Relaxed structures: Fm-3m Au(100) on I-4 Cu2ZnGeTe4(001)

9 cells of Au(100) on 2 of Cu2ZnGeTe4(001), with [01-1] along [110]; the film is strained by −2.8% and −2.8% in the plane and +4.3% along its normal. The learned potential PET-MAD placed the film on the substrate, for up to three pairs of terminations. DFT then relaxed up to 6 Å on each side of the interface, with the rest of the substrate held and the rest of the film rigid, and the same atoms of each slab alone.

The interface (Au54Cu16Ge8Te32Zn8), relaxed in r2SCAN+rVV10:
118
Lattice="5.9938 5.9938 0 -5.9938 5.9938 0 0 0 48" pbc="T T F"
Ge 1.368 9.97 6.683
Te 1.425 7.291 6.793
Te 1.09 2.091 7.008
Te -1.075 3.926 7.019
Te -1.348 10.322 6.993
Cu 3.636 6.529 7.804
Cu 2.914 8.94 8.427
Zn 0.06 0.183 8.496
Cu 2.967 3.017 8.503
Zn -0.08 5.886 8.514
Te -1.522 7.536 9.963
Te 1.458 10.464 9.971
Te -1.576 1.617 10.092
Te 1.525 4.445 10.057
Cu 0 2.997 11.534
Ge -2.997 5.994 11.534
Ge 2.997 5.994 11.534
Cu 0 8.991 11.534
Te 1.432 1.493 13.041
Te -1.432 4.501 13.041
Te 1.432 7.486 13.041
Te -1.432 10.495 13.041
Cu 0 0 14.516
Zn -2.997 2.997 14.516
Zn 2.997 2.997 14.516
Cu 0 5.994 14.516
Te -4.501 4.562 15.991
Te 1.493 4.562 15.991
Te -1.493 7.426 15.991
Te 4.501 7.426 15.991
Ge 0 2.997 17.499
Cu -2.997 5.994 17.499
Cu 2.997 5.994 17.499
Ge 0 8.991 17.499
Te -1.565 4.489 19.006
Te 4.429 4.489 19.006
Te -4.429 7.498 19.006
Te 1.565 7.498 19.006
Zn 0 0 20.481
Cu -2.997 2.997 20.481
Cu 2.997 2.997 20.481
Zn 0 5.994 20.481
Te -1.504 1.565 21.956
Te 1.504 4.429 21.956
Te -1.504 7.559 21.956
Te 1.504 10.423 21.956
Cu 0 2.997 23.464
Ge -2.997 5.994 23.464
Ge 2.997 5.994 23.464
Cu 0 8.991 23.464
Te 1.383 7.462 24.944
Te 1.549 1.631 25
Te -1.487 4.442 24.964
Te -1.259 10.626 24.988
Cu -0.061 5.95 26.386
Zn -2.715 9.091 26.533
Zn 2.832 9.102 26.456
Cu 0.183 0.204 26.633
Te 1.422 4.471 27.836
Te 4.082 7.273 27.886
Te -1.562 7.226 28.007
Te 0.894 10.01 27.959
Cu -3.775 6.099 28.37
Ge 0.576 2.016 28.513
Au 1.433 5.098 30.498
Au -2.49 5.204 30.544
Au 3.448 7.107 30.529
Au -0.469 7.236 30.502
Au 1.561 9.217 30.515
Au -0.628 3.174 30.581
Au -2.51 9.168 30.612
Au -0.546 11.12 30.64
Au -4.541 7.16 30.71
Au -0.537 5.189 32.65
Au 1.448 7.164 32.578
Au -0.583 1.165 32.73
Au -2.565 3.172 32.688
Au 1.439 3.184 32.719
Au -4.529 5.168 32.719
Au 3.423 5.17 32.676
Au -2.524 7.172 32.703
Au -0.517 9.148 32.716
Au -0.564 3.173 34.82
Au -2.54 5.174 34.824
Au 1.439 5.176 34.813
Au -4.553 7.171 34.835
Au -0.546 7.164 34.815
Au 3.423 7.162 34.817
Au -2.551 9.169 34.831
Au 1.449 9.166 34.825
Au -0.557 11.159 34.832
Au -0.557 1.174 36.95
Au -2.555 3.172 36.95
Au 1.441 3.172 36.95
Au -4.553 5.17 36.95
Au -0.557 5.17 36.95
Au 3.439 5.17 36.95
Au -2.555 7.167 36.95
Au 1.441 7.167 36.95
Au -0.557 9.165 36.95
Au -0.561 3.166 39.109
Au -2.559 5.164 39.109
Au 1.437 5.164 39.109
Au -4.557 7.162 39.109
Au -0.561 7.162 39.109
Au 3.435 7.162 39.109
Au -2.559 9.16 39.109
Au 1.437 9.16 39.109
Au -0.561 11.158 39.109
Au -0.56 1.169 41.263
Au -2.558 3.167 41.263
Au 1.438 3.167 41.263
Au -4.556 5.165 41.263
Au -0.56 5.165 41.263
Au 3.436 5.165 41.263
Au -2.558 7.163 41.263
Au 1.438 7.163 41.263
Au -0.56 9.161 41.263

The strained slab of Fm-3m Au(100) alone (Au54), relaxed in r2SCAN+rVV10:
54
Lattice="5.9938 5.9938 0 -5.9938 5.9938 0 0 0 24" pbc="T T F"
Au -0.569 3.17 6.735
Au -2.564 5.171 6.736
Au 1.43 5.167 6.736
Au -4.564 7.167 6.735
Au -0.565 7.168 6.735
Au 3.427 7.166 6.736
Au -2.565 9.164 6.735
Au 1.432 9.167 6.735
Au -0.568 11.163 6.735
Au -0.57 1.173 8.822
Au -2.567 3.172 8.822
Au 1.428 3.171 8.822
Au -4.565 5.171 8.822
Au -0.569 5.17 8.822
Au 3.426 5.169 8.822
Au -2.567 7.168 8.822
Au 1.429 7.167 8.822
Au -0.568 9.166 8.822
Au -0.572 3.172 10.935
Au -2.569 5.171 10.935
Au 1.426 5.17 10.935
Au -4.567 7.168 10.935
Au -0.571 7.168 10.935
Au 3.424 7.168 10.935
Au -2.569 9.166 10.935
Au 1.427 9.166 10.935
Au -0.572 11.164 10.935
Au -0.574 1.174 13.07
Au -2.571 3.172 13.07
Au 1.424 3.172 13.07
Au -4.569 5.17 13.07
Au -0.574 5.17 13.07
Au 3.422 5.17 13.07
Au -2.571 7.168 13.07
Au 1.424 7.168 13.07
Au -0.574 9.166 13.07
Au -0.578 3.167 15.229
Au -2.575 5.165 15.229
Au 1.42 5.165 15.229
Au -4.573 7.163 15.229
Au -0.577 7.163 15.229
Au 3.418 7.163 15.229
Au -2.575 9.161 15.229
Au 1.42 9.161 15.229
Au -0.578 11.159 15.229
Au -0.577 1.169 17.383
Au -2.575 3.167 17.383
Au 1.421 3.167 17.383
Au -4.572 5.165 17.383
Au -0.577 5.165 17.383
Au 3.419 5.165 17.383
Au -2.575 7.163 17.383
Au 1.421 7.163 17.383
Au -0.577 9.161 17.383
